Relaxed structures: Ga on CdSe(0001)

The contact is strained to fit the semiconductor's face, in one or more orientations, and the learned potential PET-MAD chose the terminations. DFT then relaxed each cell, with the semiconductor's middle held.

A periodic cell with two interfaces (Cd28Ga47Se33), relaxed in r2SCAN:
108
Lattice="8.6923 0 0 -4.3461 7.5277 0 -0.5082 -2.5869 41.5674" pbc="T T T"
Se 0 2.509 1.332
Se 4.346 2.509 1.332
Se -2.173 6.273 1.332
Se 2.173 6.273 1.332
Cd 0 0 2.212
Cd 4.346 0 2.212
Cd -2.173 3.764 2.212
Cd 2.173 3.764 2.212
Se 0 0 4.877
Se 4.346 0 4.877
Se -2.173 3.764 4.877
Se 2.173 3.764 4.877
Cd 0 2.509 5.757
Cd 4.346 2.509 5.757
Cd -2.173 6.273 5.757
Cd 2.173 6.273 5.757
Se -0.057 2.531 8.412
Se 4.364 2.472 8.407
Se -2.056 6.323 8.404
Se 2.293 6.278 8.416
Cd 2.172 3.747 9.149
Cd 0.163 0.026 9.32
Cd -2.215 3.831 9.264
Cd 4.517 -0.024 9.372
Se 1.996 3.514 11.833
Se -0.457 0.188 11.865
Se 3.905 0.183 11.937
Se 5.784 4.038 11.871
Ga 4.057 2.436 12.834
Ga 0.301 2.15 13.02
Ga -3.946 5.936 13.374
Ga -1.212 4.197 13.752
Ga 0.149 6.264 13.817
Ga 2.594 4.907 14.005
Ga 3.914 2.809 15.273
Ga -0.212 2.388 15.497
Ga -2.43 6.15 15.483
Ga 3.649 0.375 15.84
Ga 6.03 -0.853 15.86
Ga -2.542 3.542 15.886
Ga -0.317 -0.042 16.025
Ga 1.683 3.794 16.186
Ga -1.742 4.967 17.912
Ga 0.688 5.373 18.029
Ga 5.184 0.492 18.075
Ga -1.841 2.32 18.081
Ga 2.864 1.611 18.18
Ga -4.063 6.106 18.24
Ga 0.448 1.142 18.303
Ga 3.114 4.184 18.362
Ga 5.974 -0.789 20.226
Ga -2.641 3.58 20.387
Ga 1.317 4.139 20.436
Ga -2.345 6.142 20.44
Ga 3.672 0.426 20.491
Ga -0.396 2.346 20.471
Ga -0.32 -0.219 20.631
Ga 3.663 2.971 20.652
Ga 5.317 0.277 22.57
Ga 0.445 5.218 22.609
Ga -2.071 4.862 22.768
Ga 2.602 3.611 22.948
Ga 0.7 -0.679 23.017
Ga 0.507 1.952 23.025
Ga -2.099 2.367 22.996
Ga 2.915 0.986 23.191
Ga 7.036 -1.411 23.681
Ga -0.569 4.888 25.12
Ga 3.631 2.451 25.273
Ga -0.665 2.258 25.394
Ga 1.455 -1.541 25.509
Ga -2.853 3.459 25.908
Se 6.261 -1.113 26.042
Ga 3.68 -0.015 26.15
Ga 1.632 3.707 26.19
Ga -0.208 0.079 26.482
Se -2.729 3.627 28.584
Se 3.822 -0.093 28.725
Se 1.6 3.699 28.759
Se -0.43 -0.062 28.958
Cd 5.994 1.187 29.608
Cd -0.621 4.908 29.59
Cd 3.85 4.869 29.589
Cd 1.754 1.233 29.715
Se 6.009 1.173 32.274
Se -0.537 4.934 32.257
Se 3.835 4.933 32.261
Se 1.684 1.193 32.351
Cd -0.51 -0.084 33.141
Cd 3.852 -0.094 33.157
Cd -2.699 3.678 33.158
Cd 1.65 3.721 33.153
Se -0.508 -0.078 35.811
Se 3.838 -0.078 35.811
Se -2.681 3.686 35.811
Se 1.665 3.686 35.811
Cd 1.665 1.177 36.691
Cd 6.011 1.177 36.691
Cd -0.508 4.941 36.691
Cd 3.838 4.941 36.691
Se 1.665 1.177 39.355
Se 6.011 1.177 39.355
Se -0.508 4.941 39.355
Se 3.838 4.941 39.355
Cd -0.508 -0.078 40.235
Cd 3.838 -0.078 40.235
Cd -2.681 3.686 40.235
Cd 1.665 3.686 40.235

A periodic cell with two interfaces (Cd21Ga37Se25), relaxed in r2SCAN:
83
Lattice="0 7.5277 0 -6.5192 -3.7639 0 1.6352 -1.0884 42.0399" pbc="T T T"
Se -2.173 -1.255 1.332
Se -4.346 2.509 1.332
Se 0 2.509 1.332
Cd -4.346 0 2.212
Cd 0 0 2.212
Cd -2.173 3.764 2.212
Se -4.346 0 4.877
Se 0 0 4.877
Se -2.173 3.764 4.877
Cd -2.173 -1.255 5.757
Cd -4.346 2.509 5.757
Cd 0 2.509 5.757
Se -4.327 2.539 8.399
Se -0.012 2.532 8.391
Se -2.165 -1.285 8.466
Cd -4.341 0.023 9.275
Cd 0.015 0.026 9.27
Cd -2.162 3.716 9.418
Se -5.449 0.63 11.722
Se -5.68 -3.06 11.822
Se -2.245 2.703 12.026
Se -2.265 -1.153 12.063
Ga -4.556 2.584 12.923
Ga -4.475 -1.211 13.138
Ga -1.061 4.557 13.287
Ga -1.231 0.709 13.374
Ga -4.686 2.786 15.342
Ga -5.068 -1.161 15.535
Ga -0.296 4.497 15.692
Ga -0.295 0.753 15.849
Ga -3.099 0.841 15.976
Ga -2.804 4.395 16.143
Ga 0.64 6.236 17.619
Ga -3.688 -1.256 17.718
Ga -1.472 2.621 17.748
Ga -1.524 -0.001 18.22
Ga -3.803 3.616 18.543
Ga 0.658 3.712 18.499
Ga -2.608 1.663 20.118
Ga -4.799 -1.993 20.164
Ga -0.473 5.507 20.158
Ga -0.353 0.491 20.801
Ga -4.714 0.544 20.919
Ga -2.574 4.282 20.862
Ga -1.123 2.619 22.323
Ga -3.247 -1.085 22.396
Ga -5.464 2.705 22.457
Ga 0.866 3.974 23.448
Ga -1.251 0.259 23.493
Ga -3.412 4.021 23.475
Ga -5.51 -2.188 24.329
Ga -3.384 1.576 24.268
Ga -1.163 5.336 24.325
Ga -4.595 0.029 26.037
Ga -0.242 0.037 26.049
Ga -2.424 3.793 26.049
Ga -4.366 -2.397 26.743
Ga -2.196 1.379 26.708
Ga -0.01 5.145 26.737
Se -4.936 -2.31 29.213
Se -2.769 1.45 29.204
Se -0.592 5.214 29.207
Cd -2.765 -1.048 30.093
Cd -4.937 2.708 30.092
Cd -0.6 2.706 30.088
Se -2.712 -1.084 32.756
Se -4.886 2.68 32.755
Se -0.54 2.68 32.752
Cd -4.886 -2.337 33.622
Cd -2.712 1.426 33.622
Cd -0.539 5.189 33.623
Se -4.884 -2.343 36.283
Se -2.711 1.421 36.283
Se -0.538 5.185 36.283
Cd -2.711 -1.088 37.163
Cd -4.884 2.675 37.163
Cd -0.538 2.675 37.163
Se -2.711 -1.088 39.828
Se -4.884 2.675 39.828
Se -0.538 2.675 39.828
Cd -4.884 -2.343 40.708
Cd -2.711 1.421 40.708
Cd -0.538 5.185 40.708

A periodic cell with two interfaces (Cd28Ga39Se32), relaxed in r2SCAN:
99
Lattice="8.6923 0 0 -4.3461 7.5277 0 3.107 -0.8585 38.5872" pbc="T T T"
Se 0 2.509 1.332
Se 4.346 2.509 1.332
Se -2.173 6.273 1.332
Se 2.173 6.273 1.332
Cd 4.346 0 2.212
Cd 8.692 0 2.212
Cd 2.173 3.764 2.212
Cd 6.519 3.764 2.212
Se 4.346 0 4.877
Se 8.692 0 4.877
Se 2.173 3.764 4.877
Se 6.519 3.764 4.877
Cd 0 2.509 5.757
Cd 4.346 2.509 5.757
Cd -2.173 6.273 5.757
Cd 2.173 6.273 5.757
Se 0.058 2.352 8.438
Se 4.26 2.566 8.386
Se -2.115 6.115 8.428
Se 2.079 6.312 8.398
Cd 4.375 7.316 9.247
Cd 6.547 3.559 9.253
Cd 4.275 0.032 9.374
Cd 2.099 3.787 9.388
Se 3.233 1.272 11.553
Se 1.086 5.048 11.653
Se 6.444 3.382 11.929
Se 4.269 7.15 11.919
Ga -0.046 3.211 12.921
Ga -2.218 7.042 12.917
Ga 4.98 1.89 13.222
Ga 2.904 5.627 13.264
Ga -0.327 5.865 14.01
Ga 1.808 2.099 14.131
Ga 5.73 0.101 14.799
Ga 3.64 3.769 14.781
Ga 1.541 -0.086 15.453
Ga -0.59 3.748 15.45
Ga 3.479 6.643 15.811
Ga 5.737 2.81 15.887
Ga 3.972 -0.233 16.681
Ga 8.688 1.585 16.72
Ga 1.895 3.498 16.663
Ga 6.458 5.317 16.757
Ga 0.196 5.112 17.938
Ga 2.769 5.602 17.931
Ga 4.842 1.911 18.038
Ga 2.32 1.388 18.083
Ga 7.462 1.521 18.86
Ga 5.21 5.247 18.899
Ga 5.59 -0.263 19.361
Ga 3.322 3.648 19.73
Ga -0.495 3.825 19.95
Ga 1.885 -0.225 20.024
Ga 5.812 3.107 20.285
Ga 3.71 6.975 20.453
Ga 1.333 2.246 20.605
Ga -0.518 6.205 21.114
Ga 3.423 4.762 22.204
Ga 1.727 6.914 22.176
Ga 5.124 1.828 22.301
Ga 9.785 0.496 22.59
Ga 7.371 3.965 22.585
Ga 7.58 1.477 23.22
Ga 2.843 2.258 23.22
Ga 5.606 5.59 23.178
Ga 1.055 4.601 23.292
Se 3.053 1.76 25.744
Se 0.944 5.4 25.742
Se 5.322 5.434 25.71
Se 7.441 1.615 25.771
Cd 5.278 2.925 26.609
Cd 3.132 6.629 26.633
Cd -1.218 6.736 26.56
Cd 0.878 2.925 26.733
Se -1.231 6.697 29.246
Se 5.281 2.924 29.28
Se 3.114 6.659 29.295
Se 0.915 2.911 29.367
Cd 7.423 1.638 30.173
Cd 3.117 1.661 30.17
Cd 0.92 5.442 30.17
Cd 5.305 5.433 30.168
Se 3.107 1.651 32.831
Se 7.453 1.651 32.831
Se 0.934 5.415 32.831
Se 5.28 5.415 32.831
Cd 0.934 2.905 33.71
Cd 5.28 2.905 33.71
Cd -1.239 6.669 33.71
Cd 3.107 6.669 33.71
Se 0.934 2.905 36.375
Se 5.28 2.905 36.375
Se -1.239 6.669 36.375
Se 3.107 6.669 36.375
Cd 3.107 1.651 37.255
Cd 7.453 1.651 37.255
Cd 0.934 5.415 37.255
Cd 5.28 5.415 37.255
